Relaxed point defects in SiO2 (I-42d)

Each is one defect in a periodic cell, named by the atoms that it adds and removes. Nearby atoms may have rearranged, and its site needn't be the most stable one. Unless it was free, the lattice is the bulk crystal's, which may come from another functional.

One interstitial O atom (O49Si24), relaxed in r2SCAN with the lattice free:
73
Lattice="0.0001 -5.0563 7.2812 0.0005 4.9994 7.2412 -14.8208 15.0832 -0.0606" pbc="T T T"
Si -4.934 5.021 0.006
O -6.197 7.103 2.626
O -11.213 12.09 2.6
O -1.224 1.939 2.738
O -8.678 8.035 2.694
O -3.697 2.927 2.761
O -13.66 13.172 2.829
Si -7.419 7.553 3.576
Si -12.368 12.587 3.606
Si -2.44 2.476 3.662
O -1.951 3.764 4.513
O -7.865 6.284 4.466
O -6.939 8.794 4.491
O -12.817 11.325 4.509
O -11.779 13.819 4.474
O -2.892 1.259 4.619
Si -12.369 15.053 5.339
Si -7.436 5.034 5.391
Si -2.44 5.054 5.363
Si -12.374 10.043 5.39
Si -7.417 10.034 5.408
Si -2.458 -0.035 5.477
O -13.66 14.468 6.119
O -3.722 -0.532 6.344
O -8.71 4.582 6.268
O -3.701 4.605 6.26
O -6.207 5.499 6.326
O -1.226 5.59 6.289
O -13.638 9.543 6.268
O -8.675 9.551 6.292
O -11.154 10.503 6.336
O -11.215 15.555 6.345
O -6.193 10.483 6.356
O -1.244 0.398 6.456
Si -0.011 -0.284 7.23
Si -4.939 5.028 7.204
Si -9.897 10.033 7.227
Si -9.927 15.076 7.19
Si 0.002 -4.954 7.252
O -14.156 16.99 7.765
O -0.575 -1.547 8.041
O -5.373 3.743 8.079
O -9.436 6.265 8.133
O -4.479 6.265 8.133
O -10.347 8.786 8.145
O -14.198 11.296 8.11
O -9.411 11.294 8.112
O -10.349 13.801 8.082
O -4.441 1.237 8.154
O -5.373 8.786 8.186
O -0.57 4.028 8.269
O -14.157 15.655 8.419
Si -4.935 2.509 9.019
Si -9.924 7.51 9.035
Si -9.898 12.553 8.998
Si 0.001 -2.624 9.094
Si -0.008 2.76 9.077
Si -4.937 7.502 9.062
O -1.245 2.08 9.846
O -6.202 7.031 9.943
O -11.156 12.08 9.888
O -3.725 3.005 9.965
O -8.706 7.947 9.996
O -13.638 13.043 9.958
Si -2.458 2.51 10.828
Si -12.375 12.54 10.835
Si -7.434 7.497 10.876
O -2.889 1.214 11.684
O -12.82 11.257 11.714
O -11.891 13.79 11.735
O -1.981 3.737 11.774
O -7.863 6.248 11.801
O -6.958 8.766 11.754
